Relaxed structures: CuPd(110) on AlF3(10−10) (rhombohedral trifluoride structure)

The metal film is strained to fit the substrate, and the learned potential PET-MAD placed it. DFT then relaxed the substrate's upper half and the film's two nearest planes, with the rest of the film rigid.

The strained film alone (20 Cu and 20 Pd atoms), relaxed in r2SCAN+rVV10:
40
Lattice="-1.7228 4.4818 0 -11.6597 -4.4818 0 0 0 29.0337" pbc="T T F"
Pd -9.967 -3.043 17.178
Pd -8.269 -0.329 17.181
Pd -3.252 0.707 17.18
Pd -6.742 2.134 17.199
Pd -1.72 3.155 17.189
Cu -7.514 -2.61 17.297
Cu -10.827 -0.803 17.281
Cu -5.68 -0.03 17.257
Cu -0.753 0.952 17.288
Cu -4.306 2.873 17.27
Cu -4.126 -0.807 19.215
Pd -11.632 -2.155 19.315
Cu -9.119 -1.694 19.259
Pd -6.612 -1.272 19.306
Pd -1.645 -0.356 19.309
Cu -12.532 0.068 19.253
Pd -10.036 0.522 19.322
Cu -7.53 0.943 19.334
Pd -5.013 1.423 19.305
Cu -2.493 1.891 19.33
Pd -9.97 -3.056 21.402
Cu -7.466 -2.608 21.402
Cu -10.831 -0.815 21.402
Pd -8.327 -0.367 21.402
Cu -5.823 0.081 21.402
Pd -3.319 0.529 21.402
Cu -0.814 0.978 21.402
Pd -6.684 2.322 21.402
Cu -4.18 2.77 21.402
Pd -1.676 3.218 21.402
Pd -11.653 -2.16 23.5
Cu -9.148 -1.712 23.5
Pd -6.644 -1.263 23.5
Cu -4.14 -0.815 23.5
Pd -1.636 -0.367 23.5
Cu -12.514 0.081 23.5
Pd -10.01 0.529 23.5
Cu -7.506 0.978 23.5
Pd -5.001 1.426 23.5
Cu -2.497 1.874 23.5

The substrate's slab alone (12 Al and 36 F atoms), relaxed in r2SCAN+rVV10:
48
Lattice="-1.7228 4.4818 0 -11.6597 -4.4818 0 0 0 29.0337" pbc="T T F"
F -9.545 -3.097 5.5
F -5.054 2.615 5.503
F -7.877 0.176 6.797
F -1.625 1.316 6.797
Al -4.026 -1.445 6.904
F -11.884 -1.04 6.922
F -5.413 -0.468 6.921
Al -11.508 0.614 6.903
F -10.993 -3.19 7.902
F -6.192 1.727 7.905
F -3.051 -0.632 8.058
Al -6.809 -0.006 8.077
F -10.241 0.665 8.059
Al -0.953 2.166 8.077
F -7.124 -1.751 8.369
F -2.355 3.251 8.37
F -8.015 0.495 9.309
F -1.512 0.986 9.309
Al -7.773 -2.988 9.477
F -11.724 -1.414 9.477
Al -1.943 -0.747 9.477
F -5.545 -0.08 9.477
F -9.263 -2.014 9.749
F -4.12 2.014 9.749
F -3.298 -0.234 10.573
F -10.159 0.207 10.574
Al -10.625 -1.525 10.839
Al -4.804 0.74 10.839
F -7.009 -2.167 10.921
F -2.55 3.638 10.921
F -11.042 -3.253 11.028
F -6.271 1.743 11.029
F -11.916 -1.035 11.966
F -5.435 -0.489 11.967
Al -11.584 -4.424 12.291
F -9.495 -1.622 12.252
F -4.03 1.567 12.253
Al -7.46 2.249 12.292
F -8.069 0.512 12.481
F -1.541 0.941 12.481
F -7.135 -1.77 13.45
Al -8.546 -0.825 13.435
Al -2.79 1.614 13.435
F -2.378 3.263 13.448
F -10.879 -3.576 13.551
F -6.369 2.093 13.553
F -9.278 -0.429 14.822
F -3.068 0.842 14.829

The strained film alone (20 Cu and 20 Pd atoms), relaxed in r2SCAN+rVV10:
40
Lattice="-1.7228 4.4818 0 -11.6597 -4.4818 0 0 0 29.0337" pbc="T T F"
Pd -9.836 -3.119 17.033
Pd -8.193 -0.43 17.033
Pd -3.185 0.467 17.033
Pd -6.55 2.259 17.033
Pd -1.542 3.156 17.033
Cu -7.332 -2.671 17.177
Cu -10.697 -0.878 17.177
Cu -5.689 0.018 17.177
Cu -0.68 0.915 17.177
Cu -4.046 2.707 17.177
Cu -9.014 -1.775 19.141
Cu -4.005 -0.878 19.141
Cu -12.379 0.018 19.141
Cu -7.371 0.914 19.141
Cu -2.362 1.811 19.141
Pd -11.517 -2.223 19.208
Pd -6.509 -1.326 19.208
Pd -1.5 -0.43 19.208
Pd -9.874 0.467 19.208
Pd -4.866 1.363 19.208
Pd -9.832 -3.119 21.286
Cu -7.328 -2.671 21.286
Cu -10.693 -0.878 21.286
Pd -8.189 -0.43 21.286
Cu -5.685 0.018 21.286
Pd -3.181 0.466 21.286
Cu -0.676 0.915 21.286
Pd -6.546 2.259 21.286
Cu -4.042 2.707 21.286
Pd -1.538 3.155 21.286
Pd -11.515 -2.223 23.384
Cu -9.011 -1.775 23.384
Pd -6.506 -1.327 23.384
Cu -4.002 -0.878 23.384
Pd -1.498 -0.43 23.384
Cu -12.376 0.018 23.384
Pd -9.872 0.466 23.384
Cu -7.368 0.915 23.384
Pd -4.864 1.363 23.384
Cu -2.359 1.811 23.384
